Relaxed structures: In0.8125Ga0.1875As0.5625P0.4375/In0.5Al0.5As on InP(001)

Each layer is strained to the substrate's lattice, and an alloy is one quasirandom cell.

A superlattice of the two layers (Al12As38Ga5In31P10), relaxed in r2SCAN:
96
Lattice="8.3226 0 0 0 8.3226 0 0 0 35.378" pbc="T T T"
In 0.007 4.193 0.73
In 4.197 8.296 0.706
In 8.274 8.286 0.748
Ga 4.158 4.193 0.77
P 2.176 4.173 2.094
As 2.094 0.009 2.23
As 6.158 4.244 2.236
As 6.212 8.234 2.368
In 2.123 2.179 3.699
In 2.115 6.163 3.669
Ga 6.201 6.195 3.738
In 6.215 2.121 3.793
As 8.243 6.215 5.115
P 0.034 2.107 5.165
As 4.233 6.129 5.218
P 4.141 2.201 5.272
In 0.035 0.036 6.645
In 4.132 0.034 6.629
Ga 4.171 4.123 6.675
In 8.314 4.127 6.689
P 6.128 4.134 8.048
P 2.194 4.151 8.032
P 2.102 0.017 8.146
As 6.226 0.023 8.175
In 2.13 6.209 9.542
In 2.16 2.123 9.606
In 6.191 6.151 9.598
In 6.159 2.171 9.662
As 0.006 2.114 11.101
As 0.018 6.2 11.075
P 4.151 2.193 11.227
As 4.137 6.136 11.215
In 4.172 0.042 12.621
Ga 4.114 4.119 12.643
In 8.299 8.31 12.612
In 0.043 4.164 12.7
P 2.206 4.122 14.064
As 6.121 4.222 14.102
As 2.073 0.041 14.155
As 6.237 8.245 14.223
In 2.132 6.175 15.558
Ga 6.189 6.195 15.581
In 6.214 2.114 15.674
In 2.122 2.153 15.695
As 8.23 6.112 16.967
P 8.313 2.192 17.117
As 4.253 6.235 17.11
P 4.185 2.081 17.23
Al 8.284 4.146 18.447
In 8.292 8.314 18.441
Al 4.195 0.016 18.461
Al 4.198 4.139 18.463
As 2.078 4.173 19.735
As 2.187 8.315 19.85
As 6.243 4.238 19.859
As 6.134 8.24 19.959
In 2.12 2.12 21.368
In 6.213 2.111 21.409
In 2.119 6.205 21.384
Al 6.211 6.207 21.351
As 8.21 6.238 22.771
As 0.015 2.076 22.907
As 4.284 6.128 22.886
As 4.155 2.185 23.017
Al 4.194 4.196 24.41
In 8.286 4.199 24.414
In 4.196 8.281 24.41
In 8.284 8.277 24.414
As 2.188 4.28 25.826
As 6.128 4.165 25.938
As 2.08 8.214 25.939
As 6.239 0.001 26.051
In 2.117 2.117 27.337
Al 6.209 2.114 27.342
Al 2.114 6.213 27.334
Al 6.21 6.214 27.338
As 0 6.133 28.635
As 8.214 2.186 28.748
As 4.162 6.242 28.749
As 4.276 2.081 28.859
Al 8.29 4.196 30.145
Al 4.189 4.193 30.156
Al 4.194 8.291 30.167
In 8.28 8.286 30.164
As 2.076 4.159 31.439
As 6.241 4.287 31.548
As 2.187 0.01 31.554
As 6.122 8.21 31.684
In 2.117 2.123 33.093
In 6.211 2.132 33.063
In 2.115 6.209 33.069
Al 6.206 6.199 33.104
As 8.23 6.243 34.487
As 8.31 2.074 34.596
As 4.25 6.12 34.605
As 4.182 2.206 34.705
